Relaxed surfaces of La12MgNi6 (Im-3)

Miller indices refer to the conventional cell with roughly a = 10.3 Å. A slab's termination, or an adsorbate's site, needn't be the most stable one. Unless it was free, the lattice is the bulk crystal's, which may come from another functional.

A (100) slab (36 La, 3 Mg and 18 Ni atoms), relaxed in r2SCAN+rVV10:
57
Lattice="10.1767 0 0 0 10.1767 0 0 0 29.6476" pbc="T T F"
La 0 1.627 7.919
La 0 8.55 7.919
La 1.845 5.088 8.047
La 8.332 5.088 8.047
Ni 5.088 0 8.632
La 3.269 1.885 9.625
La 6.908 1.885 9.625
Ni 0 3.746 9.551
Ni 0 6.431 9.551
La 3.269 8.292 9.625
La 6.908 8.292 9.625
Mg 5.088 5.088 9.747
Ni 1.311 0 9.995
Ni 8.866 0 9.995
Ni 5.088 0 11.065
La 1.896 5.088 11.584
La 8.281 5.088 11.584
La 0 1.89 11.653
La 0 8.287 11.653
La 3.153 0 12.897
La 7.023 0 12.897
La 5.088 3.173 12.911
La 5.088 7.004 12.911
Ni 0 5.088 13.528
Mg 0 0 14.824
Ni 5.088 1.256 14.824
La 1.88 3.192 14.824
La 8.297 3.192 14.824
Ni 3.843 5.088 14.824
Ni 6.334 5.088 14.824
La 1.88 6.985 14.824
La 8.297 6.985 14.824
Ni 5.088 8.92 14.824
Ni 0 5.088 16.119
La 5.088 3.173 16.737
La 5.088 7.004 16.737
La 3.153 0 16.751
La 7.023 0 16.751
La 0 1.89 17.995
La 0 8.287 17.995
La 1.896 5.088 18.063
La 8.281 5.088 18.063
Ni 5.088 0 18.583
Ni 1.311 0 19.653
Ni 8.866 0 19.653
Mg 5.088 5.088 19.9
La 3.269 1.885 20.022
La 6.908 1.885 20.022
La 3.269 8.292 20.022
La 6.908 8.292 20.022
Ni 0 3.746 20.096
Ni 0 6.431 20.096
Ni 5.088 0 21.016
La 1.845 5.088 21.601
La 8.332 5.088 21.601
La 0 1.627 21.729
La 0 8.55 21.729

A (110) slab (24 La, 2 Mg and 12 Ni atoms), relaxed in r2SCAN+rVV10 with the first 14 atoms held:
38
Lattice="8.8133 0 0 -2.9378 8.3093 0 0 0 29.1299" pbc="T T F"
Ni -0.737 6.753 12.32
La 0.022 3.917 12.772
La 2.19 6.983 12.772
La 2.19 0.797 13.688
La 5.854 5.979 13.688
Ni 8.077 0.521 14.114
La 5.854 2.093 14.1
Mg 2.938 4.155 15.016
La 0.022 6.217 15.932
Ni -2.201 7.788 15.918
La 0.022 2.331 16.344
La 3.685 7.512 16.344
La 3.685 1.326 17.26
La 5.854 4.393 17.26
Mg 8.741 0.051 8.011
La 5.861 2.088 8.745
Ni 3.665 3.641 9.063
La 0.783 3.407 9.168
La 2.925 6.435 9.168
La 2.883 0.243 10.07
La 6.608 5.51 10.07
Ni 0.823 5.65 10.614
Ni 5.208 0.966 11.232
Ni 6.701 3.077 11.232
La 8.067 0.528 11.376
La 3.675 3.634 11.557
Ni 6.713 1.485 17.898
La 2.183 4.688 18.492
La -2.251 7.823 18.604
Ni -0.884 5.245 18.811
Ni 0.636 7.395 18.811
Ni 5.086 2.636 19.457
La -0.728 2.821 20.04
La 2.973 8.055 20.04
La 2.941 1.863 20.815
La 5.1 4.915 20.815
Ni 2.19 4.684 20.976
La -0.04 6.26 21.215

A (111) slab (48 La, 4 Mg and 24 Ni atoms), relaxed in r2SCAN+rVV10:
76
Lattice="14.3921 0 0 7.196 12.4639 0 0 0 25.9486" pbc="T T F"
La 15.737 4.986 8.103
La 10.841 8.806 8.103
La 16.597 11.136 8.103
Ni 11.253 0.602 8.251
La 8.922 2.255 8.289
Ni 2.091 2.417 8.251
La 4.688 3.61 8.289
La 7.978 6.6 8.289
Ni 8.244 9.445 8.251
La 13.64 2.018 8.524
La 20.217 10.803 8.524
La 9.32 12.107 8.524
Mg 14.392 8.309 8.648
La 11.946 5.473 9.201
La 18.071 7.609 9.201
La 13.159 11.846 9.201
Ni 4.024 1.267 9.585
Ni 11.283 2.851 9.585
Ni 6.282 8.345 9.585
Ni 8.198 0.414 10.35
Ni 3.455 5.158 10.35
Ni 9.935 6.893 10.35
La 10.816 0.54 11.013
La 2.256 2.827 11.013
La 8.516 9.097 11.013
La 6.057 2.281 11.389
La 9.388 4.105 11.389
La 6.143 6.078 11.389
La 15.346 6.289 11.49
La 12.165 8.494 11.49
La 15.665 10.145 11.49
Mg 0 0 11.563
La 13.052 3.474 12.202
Ni 11.555 5.755 12.151
Ni 18.023 7.129 12.151
La 19.249 9.566 12.202
La 10.875 11.887 12.202
Ni 13.599 12.043 12.151
La 8.536 0.68 13.747
La 3.517 4.731 13.747
La 9.535 7.052 13.747
Ni 15.186 4.575 13.798
Ni 10.761 9.489 13.798
Ni 17.229 10.864 13.798
Mg 7.196 4.155 14.386
La 13.119 6.473 14.459
La 16.619 8.125 14.459
La 13.438 10.33 14.459
La 12.2 0.05 14.56
La 1.139 1.874 14.56
La 8.249 10.54 14.56
La 4.94 1.328 14.935
La 10.772 3.614 14.935
La 5.876 7.522 14.935
Ni 13.39 3.741 15.598
Ni 18.849 9.726 15.598
Ni 10.937 11.461 15.598
Ni 10.306 1.303 16.364
Ni 3.172 2.887 16.364
Ni 8.11 8.273 16.364
La 15.625 4.773 16.748
La 10.713 9.01 16.748
La 16.838 11.145 16.748
Mg 14.392 8.309 17.301
La 7.949 2.137 17.425
La 5.072 4.512 17.425
La 8.567 5.815 17.425
La 2.508 0.545 17.659
Ni 5.105 1.738 17.697
La 12.666 1.9 17.659
Ni 10.335 3.553 17.697
Ni 6.148 7.174 17.697
La 6.414 10.019 17.659
La 12.187 5.482 17.846
La 17.943 7.813 17.846
La 13.047 11.632 17.846

A (211) slab (36 La, 3 Mg and 18 Ni atoms), relaxed in r2SCAN+rVV10 with the first 23 atoms held:
57
Lattice="8.8133 0 0 0 14.3921 0 0 0 28.6105" pbc="T T F"
La 8.792 1.328 11.975
La 2.916 8.112 12.243
La 2.959 13.476 12.213
La 5.897 5.868 12.481
Ni 2.201 2.696 12.749
La 5.128 2.244 12.979
Ni 3.674 10.794 13.27
La 6.623 13.064 13.508
La 0.748 10.767 13.777
Ni 0.737 13.49 13.784
La 5.897 9.44 14.067
Mg 0 7.196 14.305
La 2.916 4.952 14.543
Ni 8.077 0.902 14.826
La 8.066 3.625 14.834
La 2.19 1.328 15.103
Ni 5.139 3.598 15.341
La 3.685 12.148 15.631
Ni 6.612 11.696 15.862
La 2.916 8.524 16.129
La 5.854 0.916 16.398
La 5.897 6.28 16.367
La 0.022 13.064 16.636
La 5.897 8.434 8.032
La 0.199 6.33 8.216
Ni 8.294 9.449 8.753
La 2.279 9.403 8.93
Ni 0.884 3.849 9.416
La 3.688 5.749 9.376
La 6.798 3.639 9.595
Ni 6.721 6.296 9.658
La 2.891 2.126 9.999
Mg 5.882 0.069 10.283
La 0.082 12.164 10.269
Ni 4.979 8.17 10.455
La 5.113 10.956 10.72
La 8.098 8.559 11.073
Ni 2.078 10.685 11.257
La 0.742 5.051 11.634
Ni 3.652 4.492 11.702
Ni 5.161 9.9 16.909
La 8.072 9.341 16.976
Ni 6.735 3.707 17.353
La 0.715 5.833 17.538
La 3.7 3.436 17.89
Ni 3.835 6.223 18.155
La 8.731 2.228 18.342
Mg 2.931 14.323 18.327
La 5.922 12.266 18.611
Ni 2.092 8.096 18.953
La 2.015 10.753 19.016
La 5.125 8.643 19.235
Ni 7.93 10.543 19.194
La 6.535 4.989 19.68
Ni 0.52 4.943 19.857
La 8.614 8.062 20.395
La 2.916 5.958 20.579

A (110) slab (48 La, 4 Mg and 24 Ni atoms), relaxed in r2SCAN+rVV10 with the first 30 atoms held:
76
Lattice="8.8133 0 0 -2.9378 16.6185 0 0 0 30.0321" pbc="T T F"
Ni 0.737 6.753 12.32
Ni 3.674 15.062 12.32
La -0.022 3.917 12.772
La 6.623 6.983 12.772
La 2.916 12.226 12.772
La 0.748 15.293 12.772
La 6.623 0.797 13.688
La 2.959 5.979 13.688
La 0.748 9.107 13.688
La 5.897 14.288 13.688
Ni 0.737 0.521 14.114
La 2.959 2.093 14.1
Ni 3.674 8.83 14.114
La 5.897 10.402 14.1
Mg 5.876 4.155 15.016
Mg 0 12.464 15.016
La -0.022 6.217 15.932
Ni 2.201 7.788 15.918
La 2.916 14.526 15.932
Ni 5.139 16.098 15.918
La -0.022 2.331 16.344
La 5.128 7.512 16.344
La 2.916 10.64 16.344
La -0.748 15.821 16.344
La 5.128 1.326 17.26
La 2.959 4.393 17.26
La -0.748 9.635 17.26
La 5.897 12.702 17.26
Ni 2.201 1.556 17.712
Ni 5.139 9.866 17.712
Mg 0.061 0.032 8.009
La 2.96 2.048 8.763
La 5.87 10.396 8.773
Ni 4.99 3.847 9.049
Ni -0.606 11.731 9.078
La 7.969 3.427 9.174
La 5.832 6.501 9.207
La 2.199 11.645 9.207
La 0.006 14.681 9.165
La 2.19 5.483 10.023
La 0.041 8.545 9.998
La 5.934 0.19 10.084
La 5.114 13.809 10.069
Ni -0.778 5.695 10.537
Ni 2.087 13.923 10.624
Ni 3.606 0.949 11.23
Ni 6.523 9.233 11.199
Ni 4.999 11.356 11.196
Ni 2.137 3.089 11.262
La 0.737 0.522 11.367
La 3.656 8.815 11.434
La 5.11 3.632 11.537
La -0.739 11.914 11.562
La 6.614 4.704 18.47
La 0.765 12.987 18.495
La 2.219 7.804 18.598
La 5.138 16.096 18.665
Ni 0.877 5.263 18.836
Ni -0.647 7.386 18.833
Ni 3.739 13.53 18.77
Ni 2.27 15.669 18.802
Ni 3.789 2.696 19.408
Ni 6.653 10.923 19.495
La -0.058 16.429 19.948
La 0.762 2.81 19.963
La 5.835 8.073 20.034
La 3.685 11.136 20.009
La 3.676 4.974 20.825
La 0.044 10.118 20.826
La 5.869 1.937 20.867
La -2.094 13.191 20.858
Ni 6.481 4.888 20.954
Ni 0.885 12.771 20.983
La 0.005 6.223 21.259
La 2.915 14.57 21.269
Mg 5.814 16.587 22.023

A (321) slab (48 La, 4 Mg and 24 Ni atoms), relaxed in r2SCAN+rVV10 with the first 36 atoms held:
76
Lattice="8.8133 0 0 -2.9378 21.9842 0 0 0 25.5357" pbc="T T F"
Ni 2.201 0.002 10.73
La 2.916 15.092 10.73
La 3.685 18.745 10.926
La 5.128 0.368 11.082
Ni 6.612 10.01 11.071
Ni -2.201 18.258 11.067
La 5.854 4.033 11.218
La 2.19 2.674 11.252
Mg 2.938 6.281 11.408
La 0.022 8.529 11.598
La 3.685 9.888 11.564
Ni 8.077 2.552 11.745
La 0.748 12.194 11.734
Ni 5.139 16.289 11.749
La -0.748 15.801 11.89
Ni 3.674 12.56 12.086
La 0.022 19.455 12.086
La 5.854 21.703 12.276
La 0.022 4.992 13.26
Ni 2.201 14.135 13.45
La 5.854 7.24 13.45
La 6.623 10.894 13.646
Ni 0.737 2.159 13.791
Ni 0.737 10.406 13.787
La 5.128 14.501 13.802
La 5.854 18.166 13.937
La 2.19 16.807 13.972
Mg 2.938 20.414 14.128
La 2.959 0.678 14.318
La 6.623 2.037 14.284
La 3.685 4.343 14.454
Ni -0.737 8.438 14.469
Ni -0.737 16.685 14.465
La 2.19 7.95 14.61
Ni 6.612 4.709 14.806
La 2.959 11.603 14.806
La 3.088 20.65 7.863
La 2.775 0.73 8.145
La 3.921 4.351 8.052
La 2.34 8.419 8.409
La -1.057 10.554 8.485
Ni 3.817 18.068 8.503
La 3.202 12.019 8.629
Ni 6.39 4.41 8.658
Ni -0.262 8.001 8.746
Mg 0.011 14.086 8.84
La 0.868 17.77 8.77
La 5.819 16.236 8.911
La -2.224 19.934 9.039
La 7.935 1.786 9.145
Ni 4.914 2.22 9.061
Ni 4.84 10.104 9.093
La 0.092 5.334 9.357
La 5.866 7.477 9.411
Ni 0.844 20.362 9.354
La 5.911 12.841 10.636
La -0.036 13.854 14.9
La 0.01 19.218 16.125
Ni 5.032 6.333 16.182
La 5.783 21.361 16.178
La 0.879 2.925 16.39
Ni 1.036 16.591 16.442
Ni 3.899 2.491 16.474
La -0.714 6.761 16.496
La 0.056 10.459 16.625
Mg 5.864 12.609 16.696
La 5.007 8.925 16.766
Ni 6.138 18.694 16.79
Ni 2.423 0.301 16.878
La 2.673 14.676 16.907
Ni 2.058 8.627 17.033
La -1.881 16.141 17.051
La 3.536 18.277 17.127
La 6.038 3.981 17.391
La 4.892 0.36 17.484
La 2.787 6.045 17.673

A (100) slab (36 La, 3 Mg and 18 Ni atoms), relaxed in r2SCAN+rVV10:
57
Lattice="10.1767 0 0 0 10.1767 0 0 0 33.4418" pbc="T T F"
Ni 0 5.088 9.291
La 0 2.069 9.772
La 0 8.108 9.772
La 2.362 5.088 9.964
La 7.814 5.088 9.964
Ni 0 3.866 11.533
Ni 0 6.31 11.533
La 3.22 1.864 11.59
La 6.957 1.864 11.59
La 3.22 8.313 11.59
La 6.957 8.313 11.59
Ni 1.24 0 11.655
Ni 8.936 0 11.655
Mg 5.088 5.088 11.879
Ni 5.088 0 12.764
La 0 1.876 13.532
La 1.875 5.088 13.536
La 8.302 5.088 13.536
La 0 8.301 13.532
La 3.196 0 14.813
La 6.981 0 14.813
La 5.088 3.199 14.805
La 5.088 6.978 14.805
Ni 0 5.088 15.46
Mg 0 0 16.721
Ni 5.088 1.259 16.721
La 1.887 3.163 16.721
La 8.29 3.163 16.721
Ni 3.821 5.088 16.721
Ni 6.355 5.088 16.721
La 1.887 7.014 16.721
La 8.29 7.014 16.721
Ni 5.088 8.918 16.721
Ni 0 5.088 17.982
La 3.196 0 18.629
La 6.981 0 18.629
La 5.088 3.199 18.637
La 5.088 6.978 18.637
La 0 1.876 19.91
La 1.875 5.088 19.905
La 8.302 5.088 19.905
La 0 8.301 19.91
Ni 5.088 0 20.678
Mg 5.088 5.088 21.563
Ni 1.24 0 21.787
Ni 8.936 0 21.787
La 3.22 1.864 21.852
La 6.957 1.864 21.852
Ni 0 3.866 21.909
Ni 0 6.31 21.909
La 3.22 8.313 21.852
La 6.957 8.313 21.852
La 2.362 5.088 23.478
La 7.814 5.088 23.478
La 0 2.069 23.67
La 0 8.108 23.67
Ni 0 5.088 24.15

A (411) slab (60 La, 5 Mg and 30 Ni atoms), relaxed in r2SCAN+rVV10 with the first 49 atoms held:
95
Lattice="14.3921 0 0 -7.196 15.2651 0 0 0 29.7318" pbc="T T F"
La -3.625 11.01 12.162
Ni -0.902 11.022 12.166
La 4.952 1.903 12.348
La 5.868 5.702 12.317
Ni 10.794 0.425 12.464
Ni -3.598 8.055 12.471
Mg 7.196 11.873 12.467
La 1.328 2.779 12.617
La 2.244 6.578 12.587
Ni 0.902 12.723 12.768
La 3.625 12.736 12.772
Ni -2.696 14.415 13.366
La -1.328 5.283 13.503
La 4.952 9.132 13.49
La 8.112 0.025 13.675
La 6.28 15.24 13.658
La 9.44 6.133 13.843
La 1.328 9.982 13.83
Ni 2.696 0.851 13.967
Ni -0.902 2.542 14.565
La 10.767 2.529 14.561
La -2.244 8.687 14.746
La -1.328 12.486 14.716
Mg 7.196 3.392 14.866
Ni 3.598 7.21 14.862
Ni 3.598 14.84 14.869
La 8.524 9.563 15.016
La -4.952 13.362 14.986
Ni 0.902 4.243 15.167
La 3.625 4.256 15.171
Ni -2.696 5.934 15.765
La 4.952 0.651 15.889
La 5.868 12.067 15.901
La 0.916 6.81 16.074
La 6.28 6.759 16.056
La 1.328 1.502 16.229
La 2.244 12.918 16.242
Ni 9.892 7.635 16.366
La 3.571 9.313 16.959
Ni 6.294 9.326 16.964
La 12.148 0.207 17.145
La -1.328 4.006 17.114
Ni 3.598 6.359 17.268
Mg 0 10.177 17.265
Ni -3.598 13.994 17.261
La 8.524 1.083 17.415
La 9.44 4.882 17.384
La -3.571 11.04 17.57
Ni 8.098 11.027 17.565
La 8.643 4.233 8.182
La 6.12 6.627 8.755
La 6.42 1.371 8.976
La 2.454 7.688 9.281
Ni 9.443 2.159 9.381
La 3.652 3.985 9.687
Ni 6.323 3.967 9.831
La 4.851 10.367 10.128
Ni 3.928 1.029 10.228
Mg 0.1 5.143 10.206
Ni -3.603 8.921 10.214
La 1.15 11.344 10.283
La 2.352 14.876 10.254
La 10.889 6.11 10.364
Ni 8.169 5.791 10.542
Ni 4.666 7.671 10.818
La 12.134 2.261 10.983
La -1.423 13.752 11.112
La -0.972 8.507 11.154
La 8.187 8.556 11.178
La -5.101 14.746 11.448
Ni 2.677 9.374 11.453
La 8.524 3.155 11.615
La 5.869 3.63 18.117
La -2.095 7.304 18.284
Ni 4.519 12.675 18.279
La 8.619 8.298 18.62
La -6.224 13.542 18.578
La -0.991 13.494 18.554
La 2.258 4.524 18.749
Ni 2.53 14.378 18.913
Ni 6.223 0.993 19.189
La 3.503 0.674 19.368
La 6.046 10.706 19.449
Mg -0.1 1.642 19.526
Ni 10.465 5.755 19.504
La 4.844 7.174 19.477
Ni -3.593 13.129 19.517
La 2.345 11.682 19.604
Ni 8.069 2.818 19.9
La 10.74 2.799 20.045
Ni 4.949 4.625 20.35
La 4.742 14.362 20.451
La 7.972 5.414 20.756
La 8.272 0.158 20.977
La 5.749 2.552 21.55

A (312) slab (48 La, 4 Mg and 24 Ni atoms), relaxed in r2SCAN+rVV10 with the first 37 atoms held:
76
Lattice="8.8133 0 0 2.9378 21.9842 0 0 0 28.8787" pbc="T T F"
La 3.685 14.536 12.086
La 5.854 17.783 12.241
La 2.916 7.264 12.377
Ni 6.612 14.135 12.397
La 6.623 0.901 12.547
Ni 0.737 1.371 12.738
Ni 6.612 20.611 12.742
La 8.066 6.015 12.914
La 8.835 15.625 12.899
La 3.685 20.681 13.245
La 2.916 11.07 13.26
Ni 8.077 3.34 13.42
Ni 5.139 6.084 13.416
La 2.19 3.81 13.611
Ni 5.139 12.56 13.761
La 8.835 19.432 13.782
La 5.897 8.912 13.917
La 8.066 12.16 14.073
Mg 2.938 17.273 14.439
La 3.685 0.403 14.806
La 5.854 3.65 14.961
Ni 6.612 0.002 15.117
La 5.854 15.115 15.097
La 9.561 8.752 15.267
Ni 6.612 6.478 15.462
Ni 3.674 9.223 15.458
La 8.835 1.492 15.619
La 2.19 13.866 15.633
La 3.685 6.548 15.965
La 5.854 18.922 15.98
Ni 2.201 11.191 16.14
Ni 8.077 13.936 16.136
La 5.128 11.662 16.331
La 8.835 5.299 16.501
Ni 8.077 20.412 16.481
La 8.835 16.764 16.637
La 11.003 20.011 16.793
La 8.805 17.298 8.012
La 3.118 15.24 8.521
Ni 11.234 18.289 8.567
La 5.21 18.361 8.726
Mg 5.965 1.543 9.222
La 2.928 21.21 9.598
La 6.621 14.913 9.834
Ni 9.642 15.475 9.986
Ni 3.824 13.039 10.07
La 8.017 20.212 10.249
La 9.689 12.886 10.437
Ni 7.925 17.444 10.488
La 8.794 3.155 10.633
Ni 5.009 20.106 10.766
La 11.048 17.892 11.038
La 2.944 1.029 11.177
La 5.82 11.501 11.182
Ni 2.124 4.775 11.321
La 5.057 4.395 11.365
Mg 8.82 9.506 11.829
Mg 2.935 3.065 17.046
La 6.672 8.163 17.492
Ni 9.605 7.836 17.574
La 5.917 1.054 17.7
La 8.819 11.479 17.715
La 3.66 16.61 17.86
Ni 9.598 14.359 18.148
La 2.957 9.395 18.244
Ni 6.769 17.045 18.348
La 5.004 21.67 18.442
La 6.656 14.277 18.682
Ni 10.883 21.511 18.799
Ni 5.048 19.061 18.867
La 8.066 19.64 19.033
La 2.885 13.287 19.233
La 9.488 16.163 20.15
Ni 3.481 16.171 20.316
La 2.774 19.277 20.346
La 5.911 17.247 20.813

A (301) slab (48 La, 4 Mg and 24 Ni atoms), relaxed in r2SCAN+rVV10 with the first 37 atoms held:
76
Lattice="10.1767 0 0 5.0884 16.0908 0 0 0 30.1165" pbc="T T F"
Ni 10.177 2.013 12.239
La 5.088 3.996 12.226
Ni 10.177 14.083 12.244
La 10.177 9.221 12.642
La 6.966 15.883 12.843
La 13.387 15.883 12.843
La 3.173 7.03 13.277
La 7.004 7.03 13.277
Ni 3.813 1.609 13.449
Ni 6.364 1.609 13.449
La 8.261 12.279 13.622
La 12.092 12.279 13.622
La 1.878 3.426 14.055
La 8.299 3.426 14.055
La 5.088 10.088 14.256
Ni 10.177 1.206 14.66
Ni 5.088 5.226 14.655
La 10.177 15.313 14.672
Mg 10.177 6.436 15.058
La 5.088 13.651 15.444
Ni 5.088 7.647 15.462
Ni 10.177 11.667 15.457
La 5.088 2.785 15.86
La 8.299 9.446 16.062
La 12.055 9.446 16.062
La 1.915 0.594 16.495
La 8.261 0.594 16.495
Ni 3.813 11.264 16.667
Ni 6.364 11.264 16.667
La 3.173 5.842 16.84
La 7.004 5.842 16.84
La 8.299 13.081 17.273
La 12.055 13.081 17.273
La 10.177 3.651 17.474
La 5.088 8.876 17.891
Ni 10.177 10.86 17.878
Ni 5.088 14.88 17.873
La 10.177 6.771 8.205
La 10.177 10.076 9.043
Ni 5.088 8.196 9.207
Ni 10.177 4.43 9.3
La 3.262 6.123 9.604
La 6.915 6.123 9.604
La 8.296 13.468 10.283
La 12.058 13.468 10.283
La 1.853 2.49 10.379
La 8.324 2.49 10.379
Ni 8.85 7.872 10.482
Ni 11.504 7.872 10.482
La 3.259 9.746 10.71
La 6.918 9.746 10.71
La 5.088 0.521 11.117
Ni 10.177 11.648 11.223
Ni 5.088 7.332 11.461
La 10.177 5.564 11.607
Mg 5.088 12.802 11.867
Mg 5.088 0.032 18.257
La 10.177 7.296 18.497
Ni 5.088 5.242 18.564
Ni 10.177 1.223 18.901
La 5.088 12.335 18.977
La 3.263 3.058 19.397
La 6.914 3.058 19.397
Ni 8.859 4.995 19.649
Ni 11.494 4.995 19.649
La 8.317 10.38 19.757
La 12.036 10.38 19.757
La 6.956 15.467 19.843
La 13.398 15.467 19.843
La 3.273 6.678 20.483
La 6.904 6.678 20.483
Ni 10.177 8.449 20.8
Ni 5.088 4.583 20.898
La 10.177 2.821 21.073
Mg 5.088 9.698 21.29
La 10.177 6.167 21.949

A (411) slab (60 La, 5 Mg and 30 Ni atoms), relaxed in r2SCAN+rVV10 with the first 49 atoms held:
95
Lattice="14.3921 0 0 -7.196 15.2651 0 0 0 30.025" pbc="T T F"
La 3.571 4.225 12.309
Ni 6.294 4.238 12.313
La 4.952 10.384 12.494
La 5.868 14.182 12.464
Ni 3.598 1.271 12.617
Mg 0 5.088 12.614
Ni -3.598 8.906 12.61
La 2.244 15.058 12.734
La 1.328 11.259 12.764
Ni 8.098 5.939 12.915
La 10.821 5.952 12.919
Ni 4.5 7.63 13.512
La 12.148 2.347 13.636
La -1.328 13.763 13.649
La -0.916 8.456 13.804
La 8.112 8.506 13.822
La 8.524 3.198 13.977
La -4.952 14.614 13.99
Ni 2.696 9.331 14.114
La -3.625 11.01 14.707
Ni -0.902 11.022 14.712
La 4.952 1.903 14.893
La 5.868 5.702 14.862
Ni 10.794 0.425 15.009
Ni -3.598 8.055 15.016
Mg 7.196 11.873 15.013
La 2.244 6.578 15.132
La 1.328 2.779 15.163
Ni 0.902 12.723 15.313
La 3.625 12.736 15.318
Ni -2.696 14.415 15.911
La -1.328 5.283 16.048
La 4.952 9.132 16.035
La 8.112 0.025 16.221
La 6.28 15.24 16.203
La 9.44 6.133 16.389
La 1.328 9.982 16.376
Ni 2.696 0.851 16.513
Ni -0.902 2.542 17.11
La 10.767 2.529 17.106
La -2.244 8.687 17.292
La -1.328 12.486 17.261
Mg 7.196 3.392 17.411
Ni 3.598 7.21 17.408
Ni 3.598 14.84 17.415
La -4.952 13.362 17.531
La 8.524 9.563 17.561
Ni 0.902 4.243 17.712
La 3.625 4.256 17.716
La -5.945 12.928 8.399
La 12.73 0.142 8.996
La 6.461 9.915 9.128
Ni 10.774 2.411 9.223
La 9.144 0.614 9.266
Ni -4.927 10.728 9.515
La 3.608 12.36 9.786
Ni 6.242 12.581 9.978
La 12.311 4.052 10.198
La 8.603 4.275 10.312
Ni 4.014 9.454 10.347
La 9.547 8.073 10.409
Mg -0.062 13.455 10.409
Ni -6.261 14.344 10.682
La -3.493 14.449 10.67
Ni 11.961 1.257 11.106
La -2.25 10.681 11.137
La 0.886 1.648 11.333
La 5.861 6.925 11.267
La 6.237 1.739 11.419
Ni 9.848 2.403 11.552
La 2.146 7.915 11.62
La 8.552 11.594 11.726
La 5.84 12.152 18.299
La 5.05 0.565 18.405
Ni -2.652 6.078 18.473
La 0.96 6.741 18.606
La 6.31 6.832 18.692
La 1.335 1.556 18.758
Ni 9.627 7.223 18.919
La 2.25 13.064 18.888
Ni 6.261 9.401 19.343
La 3.493 9.296 19.355
La 12.041 0.407 19.616
Mg 0.062 10.29 19.616
La -1.407 4.206 19.713
Ni -4.014 14.292 19.678
La 9.277 4.428 19.827
Ni 8.15 11.165 20.047
La -3.608 11.385 20.239
Ni 4.927 13.017 20.51
Ni 10.815 6.07 20.802
La -1.948 7.866 20.759
La -6.461 13.831 20.897
La 8.858 8.338 21.029
La 5.945 10.817 21.626

A (310) slab (48 La, 4 Mg and 24 Ni atoms), relaxed in r2SCAN+rVV10 with the first 33 atoms held:
76
Lattice="10.1767 0 0 -5.0884 16.0908 0 0 0 30.069" pbc="T T F"
La 0 13.675 12.25
La 3.173 8.218 12.41
La 7.004 8.218 12.41
La 0 2.832 12.595
Ni 5.088 6.033 13.027
Ni 5.088 10.053 13.022
Ni -1.276 11.264 13.425
Ni 1.276 11.264 13.425
Ni 0 0.403 13.824
Ni 5.088 12.474 13.829
La 5.088 3.604 14.256
La -3.173 14.309 14.441
La 3.173 14.309 14.441
La 0 8.853 14.601
La 1.878 5.433 14.826
La 8.299 5.433 14.826
Mg 5.088 0 15.035
La -3.21 10.658 15.243
La 3.21 10.658 15.243
La 5.088 7.238 15.468
La 1.915 1.782 15.628
La 8.261 1.782 15.628
La 0 12.487 15.813
Ni 0 3.617 16.24
Ni 5.088 15.687 16.245
Ni 3.813 4.827 16.644
Ni 6.364 4.827 16.644
Ni 0 6.038 17.047
Ni 0 10.058 17.042
La 5.088 13.258 17.474
La -1.915 7.873 17.659
La 1.915 7.873 17.659
La 5.088 2.416 17.819
La 0 0.479 8.155
La 3.425 2.088 8.456
La 6.751 2.088 8.456
Mg 5.088 13.13 8.762
La 0 3.966 9.174
La -1.856 14.479 9.196
La 1.856 14.479 9.196
Ni 5.088 0.248 9.868
Ni 1.35 1.852 10.146
Ni 8.827 1.852 10.146
Ni 0 12.457 10.062
Ni 5.088 2.736 10.755
Ni 5.088 6.908 10.799
La 0 9.995 11.04
La 3.237 4.745 11.127
La 6.94 4.745 11.127
La 5.088 15.307 11.419
La -3.208 11.807 11.581
La 3.208 11.807 11.581
Mg 0 6.426 11.812
La 3.215 0.988 12.024
La 6.962 0.988 12.024
La -1.864 15.113 18.03
La 1.864 15.113 18.03
Mg 5.088 9.677 18.268
La 1.874 4.272 18.483
La 8.303 4.272 18.483
La 0 0.773 18.59
La 5.088 6.079 18.999
La -1.847 11.361 18.953
La 1.847 11.361 18.953
Ni 0 9.212 19.274
Ni 0 13.388 19.297
Ni -3.738 14.28 19.927
Ni 3.738 14.28 19.927
Ni 5.088 3.63 20.019
Ni 0 15.922 20.139
La 3.209 1.643 20.867
La 6.968 1.643 20.867
La 5.088 12.162 20.905
La -1.662 14.091 21.613
La 1.662 14.091 21.613
La 5.088 15.672 21.865

A (310) slab (48 La, 4 Mg and 24 Ni atoms), relaxed in r2SCAN+rVV10 with the first 31 atoms held:
76
Lattice="10.1767 0 0 -5.0884 16.0908 0 0 0 28.1139" pbc="T T F"
La 5.088 6.822 11.869
La 1.915 1.437 12.053
La 8.261 1.437 12.053
La 0 12.071 12.214
La -1.878 8.651 12.439
La 1.878 8.651 12.439
Mg 5.088 3.218 12.647
La -3.21 13.876 12.855
La 3.21 13.876 12.855
La 5.088 10.456 13.081
La 1.915 5 13.241
La 8.261 5 13.241
La 0 15.705 13.425
Ni 0 2.815 13.858
Ni 0 6.835 13.853
Ni 3.813 8.045 14.256
Ni 6.364 8.045 14.256
Ni 0 9.256 14.66
Ni 0 13.276 14.655
La 0 0.386 15.087
La -1.915 11.091 15.272
La 1.915 11.091 15.272
La 5.088 5.634 15.432
La 3.21 2.215 15.657
La 6.966 2.215 15.657
Mg 5.088 12.873 15.865
La -1.878 7.44 16.073
La 1.878 7.44 16.073
La 0 4.02 16.299
La -1.915 14.654 16.459
La 1.915 14.654 16.459
Ni -1.205 5.363 8.183
Ni 1.205 5.363 8.183
Ni 5.088 9.695 8.449
La 3.121 7.778 8.572
La 7.056 7.778 8.572
La 0 13.264 8.921
La 0 2.755 9.05
Ni 5.088 5.992 9.081
La -3.376 15.159 9.219
La 3.376 15.159 9.219
Mg 0 9.774 9.508
La 3.095 4.257 9.667
La 7.082 4.257 9.667
La 5.088 0.674 9.95
La -3.239 11.398 9.91
La 3.239 11.398 9.91
La 0 6.342 10.312
Ni 5.088 9.162 10.704
Ni 5.088 13.219 10.797
Ni -1.35 14.532 10.902
Ni 1.35 14.532 10.902
Ni 0 3.688 11.439
Ni 5.088 15.673 11.439
La 5.088 9.25 16.649
Ni 5.088 0.288 17.266
Ni 0 12.39 17.253
Ni 1.342 1.589 17.604
Ni 8.835 1.589 17.604
Ni 5.088 2.804 17.706
Ni 5.088 6.876 17.782
La 0 9.913 18.223
La 3.216 4.66 18.559
La 6.96 4.66 18.559
La 5.088 15.406 18.595
La -3.177 11.917 18.679
La 3.177 11.917 18.679
Mg 0 6.398 18.995
La 3.33 0.987 19.328
La 6.847 0.987 19.328
La 0 13.782 19.422
Ni 5.088 10.202 19.479
La 0 2.854 19.603
La 3.247 8.223 19.829
La 6.929 8.223 19.829
Ni 5.088 6.298 20.088
